Relaxed structures from a DFT study of a Si vacancy near the interface of HfO2/SiO2 on Si0.75Ge0.25(001) strained to Si

They can include metastable forms and reference structures, such as a clean host or a free molecule. Learned potentials proposed many of the starting structures, and made any amorphous part.

A periodic cell (Ge22H4Hf33O130Si99, charge +4), relaxed in r2SCAN:
288
Lattice="10.8885 0 0 0 10.8885 0 1.0626 -0.3853 38.1647" pbc="T T T"
O 2.866 2.761 0.168
Si 4.067 3.865 0.184
Si 2.021 7.042 0.236
O 8.345 8.121 0.224
Si 9.496 9.267 0.164
Si 4.105 9.391 0.233
Si 1.604 1.753 0.29
Si 7.525 1.798 0.426
Si 9.174 3.569 0.43
Si 7.232 6.961 0.369
Si 0.28 8.136 1.498
Ge 2.857 0.046 1.557
Si 8.532 0.057 1.632
Si 5.715 2.777 1.607
Si 3.084 5.505 1.642
Ge 5.611 8.182 1.645
Ge 0.069 2.757 1.784
Ge 8.337 5.355 1.752
Si 4.332 1.375 2.909
Si 9.839 6.778 2.923
Ge 7.048 9.612 2.947
Ge 1.582 4.203 2.969
Si 1.544 9.511 2.97
Si 4.35 6.802 3.104
Si 9.78 1.284 3.179
Si 6.939 4.073 3.151
Si 5.639 0.036 4.391
Ge 2.962 2.728 4.372
Si 0.208 5.485 4.448
Ge 8.431 8.144 4.36
Si 2.931 8.193 4.387
Si 8.369 2.695 4.457
Si 5.666 5.47 4.522
Si 0.282 10.834 4.476
Si 7.008 1.339 5.773
Si 1.619 1.354 5.801
Si 4.281 4.099 5.791
Si 9.758 4.075 5.795
Si 1.58 6.832 5.751
Si 7.059 6.822 5.827
Si 4.308 9.544 5.772
Si 9.774 9.496 5.77
Si 2.989 0.031 7.183
Ge 8.388 -0.049 7.165
Si 0.25 2.711 7.174
Ge 5.637 2.704 7.158
Ge 2.907 5.463 7.186
Si 8.425 5.456 7.18
Ge 0.202 8.129 7.196
Si 5.677 8.196 7.179
Si 9.794 1.319 8.513
Ge 7.026 4.097 8.543
Si 4.317 6.827 8.534
Si 4.323 1.359 8.595
Si 1.561 4.079 8.585
Si 9.735 6.774 8.609
Si 7.034 9.499 8.604
Ge 1.597 9.55 8.555
Ge 8.411 2.642 9.906
Si 2.991 2.772 9.932
Si 5.635 5.473 9.91
Si 5.719 0.027 9.954
Si 11.077 -0.029 9.952
Si 11.085 5.421 9.976
Si 8.379 8.122 9.994
Ge 2.975 8.167 9.989
Si 1.613 1.367 11.167
Si 9.682 4.048 11.286
Si 6.989 6.729 11.324
Si 1.548 6.789 11.338
Si 4.409 9.558 11.305
Si 7.058 1.355 11.399
Si 4.37 4.13 11.357
Si 9.716 9.499 11.379
Ge 11.113 2.666 12.547
Ge 3.061 0.137 12.569
Si 5.889 2.909 12.729
Ge 8.104 5.132 12.723
Si 2.958 5.488 12.693
Si 11.036 8.08 12.73
Ge 5.741 8.183 12.748
Si 8.331 -0.074 12.815
Si 1.655 9.558 13.849
Ge 1.591 4.051 13.932
Si 9.875 1.219 13.999
Si 4.462 1.458 14.116
Si 9.593 6.651 14.061
Si 4.139 7.009 14.09
Ge 7.05 9.489 14.387
Si 0.646 0.134 15.335
Si 2.732 2.523 15.28
Si 10.947 5.206 15.265
Si 3.253 8.861 15.406
Si 5.113 10.477 15.444
Si 9.076 2.693 15.542
Si 8.238 7.764 15.645
O 1.695 1.323 15.687
Si 5.488 6.204 15.749
O 9.889 4.026 15.85
O 6.984 6.695 15.921
H 0.797 5.89 16.341
O 8.046 2.218 16.641
O 3.052 3.339 16.627
O 11.223 10.248 16.724
O 2.491 8.669 16.847
H 5.377 -0.044 16.862
O 4.888 5.568 17.049
O 8.888 8.034 17.1
Si 1.272 9.345 17.747
O 6.368 3.632 17.911
O 10.001 5.878 18.104
Si 7.725 2.777 18.197
Si 2.521 3.343 18.179
O 0.99 3.928 18.202
O 11.205 8.197 18.333
Si 5.209 4.662 18.4
Si 9.765 7.459 18.382
O 9.142 3.475 18.578
O 2.621 1.838 18.703
Si 10.442 4.474 18.827
O 3.741 4.179 18.88
O 1.94 10.229 18.895
O 7.276 1.576 19.128
O 5.918 5.563 19.501
Si 2.038 0.739 19.742
O 8.97 7.718 19.767
O 11.426 1.266 20.062
O 6.61 10.097 20.121
Si 7.457 0.577 20.413
O 10.673 4.729 20.369
O 9.069 0.34 20.485
Si 6.382 5.196 21.034
O 2.927 0.58 21.053
Si 10.322 1.048 21.211
O 7.821 4.514 21.205
Si 9.181 8.004 21.377
Hf 5.972 8.837 21.504
O 5.272 4.153 21.614
O 10.387 8.95 21.644
O 6.393 6.685 21.677
O 7.044 1.226 21.813
O 3.247 5.757 21.808
O 9.993 2.439 22.039
Hf 9.689 4.473 22.035
O 4.124 8.232 21.976
O 9.292 6.595 22.221
O 7.86 8.615 22.198
O 2.842 3.14 22.331
O 1.532 7.693 22.287
Si 3.87 4.37 22.368
O 10.916 0.265 22.494
Si 3.001 7.191 22.507
O 5.344 10.31 22.745
Hf 3.144 1.039 22.989
O 11.282 4.829 23.293
Hf 0.665 9.226 23.257
O 2.545 9.955 23.434
Hf 7.574 6.684 23.517
Hf 6.557 0.865 23.721
O 4.891 1.986 23.766
O 1.545 1.804 23.862
O 3.814 4.619 24.014
O 6.461 5.043 23.957
Hf 10.4 1.529 24.133
O 8.847 4.88 24.092
O 8.38 2 24.154
O 3.34 7.229 24.181
O 5.864 7.655 24.178
Hf 1.823 3.825 24.329
Hf 4.404 9.214 24.3
O 11.452 7.825 24.795
Hf 10.421 6.034 24.902
O 10.621 10.592 24.891
O 8.738 7.474 24.953
Hf 5.024 5.944 25.129
O 6.194 10.161 25.054
O 3.687 0.346 25.195
Hf 7.48 3.623 25.166
O 10.978 3.085 25.406
O 1.371 5.481 25.621
O 6.568 1.681 25.718
Hf 4.531 2.216 25.902
O 2.693 3.004 26.043
O 5.57 4.028 26.064
Hf 2.138 7.321 26.157
O 3.698 8.778 26.188
O 6.693 6.271 26.459
O 3.747 6.035 26.655
O 8.581 9.769 26.682
O 9.775 5.987 26.769
Hf 6.793 -0.258 26.926
Hf 8.282 7.592 26.948
Hf 10.498 10.418 26.941
O 1.431 0.777 27.004
O 1.256 9.115 27.017
O 7.978 3.755 27.057
Hf 2.992 10.477 27.058
O 9.902 1.455 27.169
Hf 0.913 2.716 27.302
O 4.671 0.873 27.505
O 6.488 8.79 27.71
Hf 6.49 4.913 28.035
O 1.914 6.891 28.218
O 9.953 7.936 28.181
O 7.25 1.119 28.351
O 10.369 3.904 28.362
Hf 8.854 2.487 28.521
O 2.226 3.778 28.468
O 4.889 3.634 28.568
Hf 3.35 5.467 28.627
O 8.001 6.165 28.701
Hf 9.933 5.846 28.9
O 5.201 6.366 28.996
O 2.745 9.706 29.009
O 10.6 10.328 29.027
Hf 0.815 8.506 29.12
Hf 5.581 1.868 29.344
O 0.905 1.858 29.507
Hf 5.759 8.302 29.537
O 7.274 3.46 29.553
O 5.385 10.446 29.794
O 3.719 1.487 30.061
Hf 2.345 2.951 30.341
O 11.045 6.933 30.278
O 9.249 1.868 30.429
O 2.894 5.104 30.527
O 7.373 8.184 30.526
Hf 10.88 0.482 30.729
Hf 3.587 10.337 30.654
O 9.514 4.649 30.901
O 4.387 8.442 31.044
O 0.915 9.354 31.035
O 5.845 2.476 31.391
Hf 7.912 3.223 31.529
O 1.935 0.847 31.763
O 1.047 3.682 31.801
Si 10.566 4.492 32.103
Si 7.694 8.401 32.09
O 3.492 3.371 32.222
O 7.068 4.909 32.237
Hf 11.143 7.851 32.257
O 9.87 0.078 32.433
O 2.375 7.203 32.419
O 9.154 7.848 32.391
O 7.434 9.951 32.459
Hf 2.498 5.175 32.577
Si 4.82 2.587 32.651
O 7.801 1.711 32.822
O 11.215 5.801 32.781
O 6.485 7.582 32.915
O 3.215 9.828 32.86
Si 8.394 0.236 33.056
Si 2.744 0.462 33.135
O 4.249 1.124 33.087
O 4.71 5.928 33.097
Hf 4.047 7.941 33.083
O 9.763 3.566 33.221
Si 6.358 5.929 33.226
O 5.431 3.314 33.993
O 11.216 8.689 34.086
O 1.925 0.766 34.471
O 2.41 5.158 34.568
O 8.258 0.035 34.695
O 7.171 5.829 34.659
Si 9.975 3.415 34.856
O 3.416 7.588 34.984
O 11.498 2.876 35.248
O 9.632 4.885 35.44
O 9.263 7.449 35.439
O 3.486 2.533 35.539
O 8.805 2.484 35.46
Si 5.11 2.782 35.493
Si 10.771 8.103 35.491
Si 1.951 1.959 35.556
Si 8.487 6.036 35.576
Si 2.436 6.421 35.554
Si 7.802 1.22 35.671
O 6.192 1.563 35.687
O 11.833 6.965 35.941
O 5.444 3.778 36.775
O 10.805 9.195 36.763
O 2.864 5.829 37.046
O 1.851 1.273 37.052
O 7.88 5.96 37.112
O 8.102 0.733 37.203
H 5.819 9.583 37.201
H 10.797 3.691 37.334
O 4.055 7.897 37.99

A periodic cell (Ge22H4Hf33O130Si99, charge -1, net moment 1 μB), relaxed in r2SCAN:
288
Lattice="10.8885 0 0 0 10.8885 0 1.0626 -0.3853 38.1647" pbc="T T T"
O 2.836 2.761 0.064
O 8.306 8.131 0.111
Si 4.042 3.857 0.228
Si 9.471 9.268 0.205
Si 1.59 1.744 0.332
Si 1.994 7.056 0.3
Si 4.065 9.384 0.288
Si 7.2 6.979 0.404
Si 7.496 1.796 0.493
Si 9.136 3.564 0.489
Ge 2.821 0.051 1.547
Si 0.237 8.134 1.503
Si 8.505 0.044 1.641
Si 5.669 2.767 1.611
Si 3.062 5.5 1.643
Ge 5.583 8.174 1.637
Ge 8.298 5.386 1.733
Ge 0.061 2.749 1.768
Si 4.287 1.371 2.945
Ge 1.55 4.205 3.006
Si 9.801 6.786 2.966
Si 1.512 9.517 2.976
Ge 7.013 9.606 2.98
Si 6.91 4.086 3.135
Si 4.329 6.798 3.117
Si 9.757 1.289 3.181
Si 5.604 0.037 4.381
Ge 2.925 2.73 4.366
Si 8.333 2.708 4.436
Si 0.192 5.505 4.442
Si 2.902 8.192 4.376
Ge 8.396 8.151 4.358
Si 5.645 5.462 4.519
Si 0.248 10.837 4.475
Si 1.578 1.361 5.81
Si 6.964 1.361 5.768
Si 4.255 4.095 5.794
Si 9.719 4.096 5.787
Si 1.558 6.848 5.767
Si 7.034 6.819 5.832
Si 4.275 9.542 5.775
Si 9.732 9.514 5.785
Si 2.952 0.033 7.176
Ge 8.343 -0.009 7.15
Ge 5.597 2.705 7.166
Si 11.086 2.731 7.158
Ge 2.902 5.472 7.167
Si 8.397 5.467 7.192
Ge 11.06 8.144 7.184
Si 5.647 8.187 7.168
Si 9.724 1.373 8.526
Si 1.533 4.099 8.55
Si 4.271 1.353 8.61
Ge 6.982 4.109 8.562
Si 4.311 6.814 8.552
Si 9.717 6.8 8.619
Si 6.997 9.513 8.576
Ge 1.557 9.564 8.563
Si 5.672 -0.002 9.948
Si 11.018 0.011 9.922
Si 2.912 2.775 9.919
Ge 8.366 2.7 9.963
Si 11.097 5.44 9.954
Si 5.622 5.473 9.964
Ge 2.957 8.165 9.969
Si 8.338 8.164 9.977
Si 1.513 1.394 11.187
Si 9.678 4.158 11.291
Si 1.561 6.802 11.344
Si 7.028 6.75 11.336
Si 4.37 9.525 11.329
Si 6.99 1.327 11.391
Si 4.277 4.109 11.359
Si 9.67 9.57 11.361
Ge 2.94 0.088 12.538
Ge 10.973 2.667 12.582
Si 5.638 2.713 12.703
Si 2.958 5.509 12.745
Si 11.068 8.192 12.656
Si 8.313 0.001 12.844
Ge 8.176 5.237 12.804
Ge 5.688 8.105 12.769
Ge 1.478 4.085 13.923
Si 9.657 6.841 13.929
Si 1.578 9.599 13.892
Si 4.28 1.352 14.09
Si 9.537 1.526 14.156
Si 4.377 6.714 14.238
Ge 7.002 9.485 14.358
Si 2.604 2.522 15.23
Si 10.791 5.293 15.193
Si 0.433 0.258 15.319
Si 8.225 3.47 15.286
Si 3.248 8.687 15.339
Si 5.017 10.391 15.389
Si 6.209 5.349 15.497
Si 8.27 7.785 15.588
O 1.531 1.394 15.751
O 9.57 4.322 15.787
O 7.173 6.62 15.897
H 0.656 5.901 16.315
O 7.826 2.548 16.618
O 3.055 3.307 16.587
O 11.156 10.274 16.718
H 5.239 -0.089 16.809
O 2.443 8.634 16.814
O 5.351 5.146 16.899
O 8.915 8.072 17.095
Si 1.255 9.373 17.656
Si 2.56 3.407 18.115
Si 7.797 2.725 18.214
O 1.025 3.976 18.205
O 10.004 5.919 18.215
Si 5.297 4.608 18.397
Si 9.776 7.515 18.352
O 11.207 8.271 18.393
O 6.382 3.422 18.609
O 9.202 3.449 18.657
O 2.664 1.939 18.769
O 3.749 4.289 18.813
Si 10.47 4.479 18.8
O 1.966 10.276 18.807
O 7.644 1.317 18.982
O 5.865 5.673 19.497
Si 2.046 0.76 19.657
O 8.997 7.77 19.796
O 11.419 1.249 20.026
O 6.679 10.03 20.118
Si 7.553 0.505 20.363
O 10.724 4.692 20.381
O 9.12 0.194 20.713
O 2.9 0.568 21.017
Si 6.375 5.191 20.965
Si 10.398 1.009 21.226
O 7.826 4.541 21.233
Si 9.194 7.988 21.39
Hf 6.007 8.766 21.44
O 5.284 4.144 21.601
O 7.02 1.237 21.706
O 6.38 6.644 21.713
O 3.251 5.746 21.83
O 10.361 8.942 21.787
Hf 9.711 4.452 21.978
O 10.042 2.398 22.068
O 4.158 8.217 22.068
O 9.322 6.57 22.238
O 7.85 8.559 22.221
O 2.834 3.138 22.319
Si 3.885 4.349 22.347
O 1.556 7.687 22.316
O 11.105 0.28 22.496
Si 3.017 7.17 22.538
O 5.421 10.248 22.702
Hf 3.119 1.024 22.918
O 11.287 4.807 23.305
Hf 0.705 9.226 23.292
O 2.602 9.944 23.445
Hf 7.584 6.62 23.497
Hf 6.576 0.856 23.615
O 4.885 1.931 23.702
O 1.594 1.814 23.91
O 3.844 4.574 24.01
O 6.47 4.987 23.986
Hf 10.439 1.534 24.11
O 8.405 1.968 24.13
O 8.859 4.856 24.117
O 3.349 7.185 24.212
O 5.886 7.597 24.229
Hf 1.843 3.825 24.33
Hf 4.458 9.181 24.267
O 11.468 7.82 24.826
Hf 10.432 6.025 24.889
O 8.737 7.446 24.948
O 10.636 10.594 24.887
O 6.228 10.157 25.012
Hf 5.04 5.906 25.146
O 3.715 0.328 25.218
Hf 7.503 3.589 25.167
O 10.991 3.066 25.416
O 1.38 5.471 25.627
O 6.574 1.669 25.66
Hf 4.536 2.184 25.845
O 2.715 3.004 26.059
O 5.588 3.997 26.101
Hf 2.163 7.309 26.167
O 3.72 8.767 26.177
O 6.703 6.262 26.487
O 3.761 6.011 26.67
O 8.607 9.758 26.669
O 9.79 5.985 26.766
Hf 6.827 -0.244 26.874
Hf 8.301 7.576 26.936
Hf 10.527 10.408 26.941
O 1.456 0.765 27.004
O 1.287 9.112 27.025
O 7.996 3.744 27.06
Hf 3.027 10.467 27.053
O 9.922 1.438 27.183
Hf 0.942 2.705 27.309
O 4.692 0.899 27.497
O 6.484 8.829 27.698
Hf 6.511 4.906 28.05
O 1.95 6.897 28.228
O 9.976 7.938 28.172
O 7.26 1.129 28.321
O 10.388 3.901 28.354
Hf 8.876 2.481 28.526
O 2.236 3.787 28.474
O 4.9 3.68 28.633
Hf 3.386 5.462 28.653
O 8.026 6.16 28.707
Hf 9.958 5.842 28.903
O 5.227 6.392 29.002
O 2.777 9.713 29.022
O 10.621 10.324 29.026
Hf 0.837 8.501 29.131
Hf 5.594 1.87 29.349
O 0.921 1.858 29.5
Hf 5.76 8.335 29.531
O 7.299 3.453 29.554
O 5.409 10.492 29.818
O 3.722 1.502 30.041
O 11.069 6.925 30.265
O 9.273 1.864 30.422
Hf 2.353 2.963 30.352
O 2.897 5.106 30.537
O 7.378 8.205 30.507
Hf 10.897 0.479 30.736
Hf 3.605 10.36 30.675
O 9.536 4.652 30.887
O 4.405 8.469 31.039
O 0.915 9.35 31.04
O 5.847 2.491 31.388
Hf 7.925 3.229 31.545
O 1.943 0.844 31.751
O 1.05 3.674 31.808
Si 10.571 4.49 32.109
Si 7.706 8.393 32.079
O 3.499 3.369 32.22
O 7.066 4.915 32.215
O 9.166 7.829 32.34
Hf 11.159 7.858 32.296
O 9.877 0.081 32.427
O 2.387 7.201 32.409
O 7.459 9.939 32.459
Hf 2.508 5.171 32.614
Si 4.829 2.588 32.664
O 7.801 1.69 32.775
O 11.228 5.801 32.773
O 6.496 7.577 32.893
O 3.203 9.825 32.852
O 4.255 1.102 33.026
Si 8.404 0.232 33.073
Si 2.741 0.464 33.142
O 4.718 5.932 33.084
Hf 4.047 7.939 33.111
O 9.745 3.574 33.204
Si 6.368 5.925 33.232
O 5.434 3.306 33.998
O 11.183 8.713 34.082
O 1.914 0.769 34.456
O 2.436 5.178 34.572
O 7.177 5.826 34.644
O 8.255 0.049 34.694
Si 9.967 3.42 34.87
O 3.41 7.59 34.964
O 11.497 2.873 35.196
O 8.774 2.49 35.4
O 9.626 4.901 35.406
O 9.249 7.455 35.381
O 3.477 2.528 35.465
Si 5.104 2.783 35.529
Si 10.746 8.126 35.517
Si 1.945 1.95 35.582
Si 8.477 6.048 35.61
Si 2.432 6.429 35.598
Si 7.795 1.222 35.709
O 6.182 1.547 35.651
O 11.81 6.959 35.86
O 5.438 3.775 36.778
O 10.808 9.195 36.766
O 1.848 1.259 37.04
O 2.835 5.856 37.064
O 7.861 5.972 37.106
O 8.117 0.757 37.209
H 5.781 9.571 37.244
H 10.69 3.603 37.328
O 4.015 7.901 37.966

A periodic cell (Ge22H4Hf33O130Si99, charge +1, net moment 1 μB), relaxed in r2SCAN:
288
Lattice="10.8885 0 0 0 10.8885 0 1.0626 -0.3853 38.1647" pbc="T T T"
O 2.863 2.717 0.097
O 8.327 8.092 0.149
Si 4.063 3.82 0.23
Si 9.49 9.229 0.21
Si 1.606 1.708 0.321
Si 2.009 7.014 0.291
Si 4.087 9.346 0.288
Si 7.215 6.939 0.402
Si 7.514 1.759 0.485
Si 9.156 3.524 0.49
Ge 2.837 0.011 1.543
Si 0.257 8.089 1.508
Si 8.522 0.005 1.64
Si 5.692 2.725 1.618
Si 3.075 5.458 1.643
Ge 5.6 8.131 1.639
Ge 8.312 5.342 1.731
Ge 0.078 2.7 1.768
Si 4.308 1.321 2.943
Ge 1.567 4.154 3.001
Si 9.819 6.732 2.965
Si 1.538 9.469 2.975
Ge 7.032 9.561 2.976
Si 6.939 4.04 3.141
Si 4.347 6.753 3.114
Si 9.781 1.237 3.179
Si 5.624 -0.017 4.381
Ge 2.942 2.678 4.362
Si 8.37 2.659 4.435
Si 0.205 5.441 4.441
Si 2.925 8.144 4.378
Ge 8.412 8.1 4.352
Si 5.664 5.415 4.515
Si 0.274 10.785 4.474
Si 1.607 1.303 5.815
Si 6.991 1.315 5.75
Si 4.272 4.046 5.784
Si 9.76 4.023 5.809
Si 1.574 6.786 5.751
Si 7.054 6.766 5.831
Si 4.302 9.485 5.784
Si 9.755 9.457 5.773
Ge 8.377 -0.046 7.125
Ge 5.618 2.652 7.144
Si 2.978 -0.025 7.184
Si 0.252 2.662 7.198
Ge 2.917 5.42 7.158
Si 8.408 5.393 7.182
Si 5.671 8.125 7.182
Ge 11.073 8.071 7.165
Si 9.759 1.291 8.542
Ge 1.576 9.479 8.54
Si 7.035 9.486 8.546
Si 4.314 1.308 8.601
Si 1.618 4.031 8.589
Ge 6.985 4.046 8.561
Si 4.312 6.747 8.558
Si 9.737 6.709 8.593
Si 5.706 -0.046 9.931
Ge 8.358 2.618 9.947
Si 11.122 5.365 9.944
Si 8.379 8.117 9.909
Si 11.053 10.786 9.922
Si 3.037 2.729 9.982
Si 5.591 5.379 9.973
Ge 2.961 8.1 9.977
Si 1.585 1.304 11.114
Si 6.938 6.803 11.218
Si 9.714 4.031 11.259
Si 4.364 9.516 11.291
Si 7.033 1.232 11.404
Si 1.569 6.712 11.35
Si 9.729 9.395 11.362
Si 4.424 4.02 11.546
Ge 2.997 0.078 12.539
Ge 11.037 2.512 12.497
Ge 8.393 5.544 12.523
Ge 5.671 8.138 12.74
Si 11.12 8.059 12.748
Si 2.86 5.361 12.778
Si 8.354 10.705 12.764
Si 5.892 2.592 12.963
Si 1.637 9.572 13.885
Si 9.73 1.19 14.024
Ge 1.341 3.962 13.975
O 7.041 3.177 14.06
Si 9.689 6.736 14.12
Si 4.077 6.935 14.092
Si 4.286 1.327 14.153
Ge 6.995 9.461 14.356
Si 8.439 2.897 14.94
Si 10.191 4.652 15.039
Si 0.524 0.147 15.329
Si 2.583 2.491 15.294
Si 3.215 8.789 15.418
Si 5.043 10.391 15.463
Si 8.228 7.786 15.63
Si 5.517 6.183 15.699
O 1.56 1.321 15.809
O 7.024 6.647 15.887
H 10.577 4.684 16.448
O 8.013 2.431 16.452
O 3.048 3.322 16.61
O 11.135 10.211 16.716
H 5.33 -0.127 16.878
O 2.422 8.629 16.866
O 4.939 5.593 17.044
O 8.834 8.044 17.129
Si 1.226 9.369 17.724
Si 7.802 2.806 18.025
O 6.407 3.654 17.991
Si 2.562 3.378 18.162
O 10.042 5.954 18.197
O 1.056 3.995 18.259
Si 5.249 4.698 18.384
Si 9.733 7.52 18.399
O 11.154 8.286 18.425
O 9.199 3.516 18.488
O 2.658 1.89 18.74
Si 10.476 4.507 18.804
O 1.93 10.279 18.849
O 3.783 4.209 18.865
O 7.442 1.556 18.977
O 5.916 5.623 19.51
Si 2.036 0.767 19.71
O 8.92 7.773 19.797
O 11.427 1.301 20.056
O 6.634 10.148 20.088
Si 7.484 0.644 20.33
O 10.66 4.695 20.377
O 9.076 0.35 20.551
O 2.905 0.585 21.045
Si 6.382 5.23 21.023
Si 10.345 1.075 21.215
O 7.819 4.551 21.233
Si 9.168 8.035 21.391
Hf 5.997 8.87 21.445
O 5.276 4.186 21.618
O 7.004 1.312 21.716
O 6.394 6.713 21.693
O 10.372 8.973 21.69
O 3.255 5.791 21.809
Hf 9.69 4.493 22.025
O 4.16 8.264 22.023
O 10.014 2.456 22.066
O 9.29 6.624 22.236
O 7.845 8.649 22.215
O 2.836 3.174 22.323
O 1.556 7.735 22.279
Si 3.872 4.397 22.359
O 10.97 0.296 22.493
Si 3.018 7.222 22.515
O 5.384 10.326 22.703
Hf 3.133 1.063 22.96
O 11.284 4.859 23.301
Hf 0.681 9.255 23.262
O 2.566 9.982 23.434
Hf 7.57 6.696 23.523
Hf 6.568 0.912 23.641
O 4.888 2 23.729
O 1.559 1.836 23.871
O 3.819 4.637 24.01
O 6.463 5.053 23.965
Hf 10.413 1.555 24.129
O 8.388 2.019 24.127
O 8.849 4.903 24.113
O 3.346 7.243 24.187
O 5.874 7.661 24.225
Hf 1.827 3.854 24.331
Hf 4.436 9.234 24.274
O 11.464 7.85 24.796
Hf 10.424 6.061 24.903
O 10.631 10.615 24.887
O 8.741 7.494 24.959
O 6.219 10.202 25.007
Hf 5.03 5.954 25.141
O 3.703 0.367 25.19
Hf 7.485 3.64 25.169
O 10.986 3.103 25.41
O 1.376 5.506 25.625
O 6.572 1.708 25.675
Hf 4.537 2.223 25.876
O 2.705 3.026 26.041
O 5.574 4.04 26.073
Hf 2.153 7.344 26.158
O 3.712 8.805 26.17
O 6.706 6.282 26.472
O 3.754 6.055 26.659
O 8.596 9.787 26.675
O 9.786 6.013 26.774
Hf 6.81 -0.226 26.886
Hf 10.515 10.433 26.943
O 1.448 0.793 26.994
Hf 8.292 7.609 26.955
O 1.273 9.133 27.017
O 7.987 3.771 27.057
Hf 3.011 10.494 27.057
O 9.915 1.468 27.168
Hf 0.93 2.731 27.31
O 4.689 0.897 27.489
O 6.484 8.835 27.696
Hf 6.505 4.929 28.05
O 1.94 6.922 28.22
O 9.962 7.96 28.186
O 7.258 1.145 28.322
O 10.38 3.922 28.354
Hf 8.868 2.501 28.526
O 2.237 3.804 28.464
O 4.903 3.67 28.594
Hf 3.369 5.488 28.642
O 8.015 6.184 28.709
Hf 9.947 5.861 28.913
O 5.218 6.399 28.993
O 2.767 9.735 29.012
O 10.62 10.348 29.023
Hf 0.828 8.521 29.131
Hf 5.596 1.885 29.353
O 0.919 1.88 29.493
Hf 5.76 8.342 29.534
O 7.295 3.474 29.554
O 5.406 10.494 29.807
O 3.724 1.513 30.037
Hf 2.356 2.977 30.344
O 11.068 6.94 30.267
O 9.269 1.88 30.418
O 2.904 5.118 30.527
O 7.375 8.208 30.513
Hf 10.898 0.497 30.734
Hf 3.603 10.368 30.669
O 9.535 4.665 30.895
O 4.4 8.475 31.036
O 0.915 9.365 31.038
O 5.852 2.499 31.388
Hf 7.927 3.24 31.546
O 1.946 0.858 31.747
O 1.056 3.69 31.802
Si 10.576 4.501 32.111
Si 7.706 8.405 32.082
O 3.506 3.382 32.214
O 7.07 4.923 32.223
Hf 11.159 7.869 32.293
O 9.88 0.091 32.422
O 2.389 7.212 32.411
O 9.167 7.846 32.35
O 7.456 9.954 32.452
Hf 2.513 5.183 32.604
Si 4.831 2.598 32.662
O 7.807 1.705 32.786
O 11.23 5.813 32.776
O 3.205 9.834 32.849
O 6.498 7.588 32.902
O 4.256 1.114 33.03
Si 8.406 0.241 33.066
Si 2.744 0.472 33.136
O 4.72 5.941 33.085
Hf 4.049 7.949 33.11
O 9.761 3.575 33.21
Si 6.37 5.936 33.234
O 5.436 3.308 34.003
O 11.194 8.705 34.095
O 1.919 0.772 34.455
O 2.439 5.169 34.567
O 8.266 0.044 34.689
O 7.18 5.831 34.65
Si 9.979 3.415 34.87
O 3.416 7.584 34.971
O 11.506 2.871 35.219
O 8.793 2.482 35.418
O 9.633 4.891 35.419
O 9.257 7.447 35.405
O 3.488 2.522 35.49
Si 5.115 2.773 35.526
Si 10.759 8.109 35.521
Si 1.954 1.946 35.581
Si 8.484 6.038 35.607
Si 2.441 6.417 35.59
Si 7.808 1.214 35.702
O 6.196 1.541 35.657
O 11.823 6.947 35.882
O 5.452 3.752 36.794
O 10.819 9.172 36.785
O 1.861 1.242 37.043
O 2.849 5.827 37.058
O 7.868 5.949 37.112
O 8.125 0.735 37.207
H 10.725 3.58 37.343
H 5.81 9.533 37.252
O 4.034 7.864 37.985
